Relaxed structures: R-3 MgPSe3(0001) on P21/m V2O5(001)

2 cells of MgPSe3(0001) on 3 of V2O5(001), with [1-210] along [100]; the film is strained by −2.2% and −3.8% in the plane and +2.2% along its normal. The learned potential PET-MAD placed the film on the substrate, for up to three pairs of terminations. DFT then relaxed up to 6 Å on each side of the interface, with the rest of the substrate held and the rest of the film rigid, and the same atoms of each slab alone.

The interface (12 Mg, 90 O, 12 P, 36 Se and 36 V atoms), relaxed in r2SCAN+rVV10:
186
Lattice="0 6.2482 0 -10.6471 0 0 0 0 53.76" pbc="T T F"
O -7.982 1.88 6.649
O -4.433 1.88 6.649
O -0.884 1.88 6.649
O -7.987 5.883 8.03
O -4.438 5.883 8.03
O -0.889 5.883 8.03
V -7.984 1.484 8.153
V -4.435 1.484 8.153
V -0.886 1.484 8.153
O -9.762 1.509 8.765
O -6.213 1.509 8.765
O -2.664 1.509 8.765
O -7.988 3.382 8.895
O -4.439 3.382 8.895
O -0.889 3.382 8.895
V -7.988 4.907 9.451
V -4.439 4.907 9.451
V -0.89 4.907 9.451
O -9.762 5.21 9.912
O -6.213 5.21 9.912
O -2.664 5.21 9.912
O -7.989 0.82 10.393
O -4.439 0.82 10.393
O -0.89 0.82 10.393
V -9.764 1.134 10.839
V -6.215 1.134 10.839
V -2.665 1.134 10.839
O -9.762 2.663 11.368
O -6.213 2.663 11.368
O -2.664 2.663 11.368
O -7.988 4.529 11.54
O -4.439 4.529 11.54
O -0.89 4.529 11.54
V -9.763 4.567 12.144
V -6.214 4.567 12.144
V -2.665 4.567 12.144
O -9.76 0.152 12.27
O -6.211 0.152 12.27
O -2.662 0.152 12.27
O -7.985 1.953 13.641
O -4.436 1.953 13.641
O -0.887 1.953 13.641
O -9.76 4.147 13.651
O -6.211 4.147 13.651
O -2.662 4.147 13.651
O -7.985 5.948 15.022
O -4.436 5.948 15.022
O -0.887 5.948 15.022
V -7.985 1.554 15.166
V -4.436 1.554 15.166
V -0.887 1.554 15.166
O -9.76 1.559 15.766
O -6.211 1.559 15.766
O -2.662 1.559 15.766
O -7.985 3.425 15.92
O -4.436 3.425 15.92
O -0.887 3.425 15.92
V -7.985 4.974 16.451
V -4.436 4.974 16.451
V -0.887 4.974 16.451
O -9.76 5.287 16.922
O -6.211 5.287 16.922
O -2.662 5.287 16.922
O -7.985 0.85 17.366
O -4.436 0.85 17.366
O -0.887 0.85 17.366
V -9.76 1.163 17.837
V -6.211 1.163 17.837
V -2.662 1.163 17.837
O -9.76 2.712 18.368
O -6.211 2.712 18.368
O -2.662 2.712 18.368
O -7.985 4.577 18.522
O -4.436 4.577 18.522
O -0.887 4.577 18.522
V -9.76 4.583 19.122
V -6.211 4.583 19.122
V -2.662 4.583 19.122
O -9.76 0.189 19.266
O -6.211 0.189 19.266
O -2.662 0.189 19.266
O -7.985 1.99 20.637
O -4.436 1.99 20.637
O -0.887 1.99 20.637
O -9.76 4.184 20.647
O -6.211 4.184 20.647
O -2.662 4.184 20.647
O -7.983 6.009 22.019
O -4.435 6.008 22.019
O -0.886 6.009 22.019
V -7.984 1.611 22.15
V -4.436 1.612 22.15
V -0.887 1.611 22.15
O -9.758 1.626 22.754
O -6.209 1.625 22.754
O -2.661 1.625 22.754
O -7.983 3.495 22.905
O -4.435 3.495 22.906
O -0.886 3.495 22.905
V -7.984 5.032 23.436
V -4.434 5.032 23.437
V -0.885 5.032 23.436
O -9.758 5.348 23.91
O -6.209 5.348 23.912
O -2.66 5.348 23.911
O -7.984 0.931 24.368
O -4.435 0.93 24.369
O -0.886 0.932 24.368
V -9.758 1.244 24.823
V -6.209 1.24 24.827
V -2.66 1.24 24.826
O -9.758 2.775 25.373
O -6.209 2.772 25.373
O -2.66 2.772 25.373
O -7.983 4.652 25.509
O -4.434 4.651 25.515
O -0.885 4.652 25.509
V -9.757 4.682 26.104
V -6.209 4.676 26.105
V -2.657 4.676 26.105
O -9.758 0.276 26.262
O -6.21 0.273 26.265
O -2.659 0.274 26.264
O -9.756 4.263 27.613
O -6.217 4.252 27.612
O -2.647 4.253 27.612
Se -9.743 0.084 29.989
Se -6.214 0.115 30.025
Se -2.637 0.121 30.026
Se -7.939 3.199 30.026
Se -0.912 3.192 30.028
Se -4.421 3.194 30.063
P -9.747 2.164 30.654
P -4.424 5.295 30.655
Mg -7.975 5.288 31.742
Mg -0.872 5.288 31.731
Mg -6.198 2.168 31.786
Mg -2.65 2.168 31.798
P -9.748 2.155 32.881
P -4.423 5.295 32.888
Se -7.95 1.103 33.519
Se -4.43 1.131 33.541
Se -0.89 1.091 33.52
Se -6.226 4.245 33.521
Se -9.753 4.252 33.502
Se -2.614 4.257 33.523
Se -9.768 0.049 36.875
Se -2.633 0.044 36.877
Se -6.175 0.068 36.878
Se -7.957 3.168 36.877
Se -4.445 3.173 36.875
Se -0.852 3.192 36.878
P -2.643 2.133 37.512
P -7.967 5.257 37.512
Mg -9.739 2.129 38.612
Mg -6.192 2.132 38.636
Mg -4.415 5.253 38.612
Mg -0.869 5.256 38.636
P -2.644 2.129 39.738
P -7.967 5.253 39.738
Se -7.971 1.093 40.372
Se -4.435 1.067 40.371
Se -0.842 1.088 40.372
Se -9.758 4.191 40.371
Se -6.165 4.213 40.372
Se -2.648 4.218 40.372
Se -9.72 0.019 43.704
Se -6.189 0.003 43.702
Se -2.671 0.012 43.704
Se -7.994 3.136 43.704
Se -4.396 3.143 43.704
Se -0.866 3.127 43.702
P -6.193 2.09 44.341
P -0.87 5.215 44.341
Mg -9.745 2.087 45.448
Mg -2.643 2.086 45.443
Mg -7.966 5.21 45.443
Mg -4.421 5.211 45.448
P -6.194 2.086 46.564
P -0.87 5.21 46.564
Se -7.992 1.034 47.197
Se -4.393 1.036 47.196
Se -0.87 1.05 47.198
Se -9.717 4.16 47.196
Se -6.193 4.174 47.198
Se -2.668 4.158 47.197

The strained slab of R-3 MgPSe3(0001) alone (12 Mg, 12 P and 36 Se atoms), relaxed in r2SCAN+rVV10:
60
Lattice="0 6.2482 0 -10.6471 0 0 0 0 30.24" pbc="T T F"
Se -9.733 0.093 6.539
Se -6.216 0.104 6.542
Se -2.617 0.113 6.542
Se -7.939 3.235 6.541
Se -4.41 3.217 6.539
Se -0.892 3.229 6.542
P -9.738 2.182 7.171
P -4.414 5.306 7.171
Mg -6.185 2.177 8.279
Mg -2.642 2.179 8.292
Mg -7.966 5.301 8.291
Mg -0.862 5.303 8.279
P -9.738 2.174 9.403
P -4.413 5.299 9.403
Se -7.934 1.128 10.031
Se -4.42 1.141 10.035
Se -0.888 1.116 10.031
Se -6.21 4.24 10.029
Se -9.745 4.264 10.034
Se -2.609 4.253 10.033
Se -2.622 0.047 13.373
Se -9.757 0.052 13.371
Se -6.164 0.071 13.374
Se -7.946 3.171 13.373
Se -4.434 3.176 13.371
Se -0.84 3.195 13.374
P -2.632 2.136 14.008
P -7.955 5.26 14.008
Mg -9.728 2.132 15.108
Mg -6.181 2.135 15.133
Mg -4.404 5.256 15.108
Mg -0.857 5.259 15.133
P -2.632 2.132 16.234
P -7.956 5.256 16.234
Se -7.96 1.096 16.868
Se -4.423 1.07 16.868
Se -0.831 1.091 16.868
Se -9.747 4.194 16.868
Se -6.154 4.215 16.868
Se -2.636 4.221 16.868
Se -9.708 0.022 20.2
Se -6.178 0.006 20.198
Se -2.659 0.015 20.2
Se -7.983 3.139 20.2
Se -4.385 3.146 20.2
Se -0.854 3.13 20.198
P -6.182 2.093 20.837
P -0.858 5.217 20.837
Mg -9.734 2.09 21.944
Mg -2.631 2.089 21.939
Mg -7.955 5.213 21.939
Mg -4.41 5.214 21.944
P -6.182 2.088 23.06
P -0.859 5.213 23.06
Se -7.981 1.037 23.693
Se -4.382 1.039 23.692
Se -0.858 1.053 23.694
Se -9.706 4.163 23.692
Se -6.182 4.177 23.694
Se -2.657 4.161 23.693
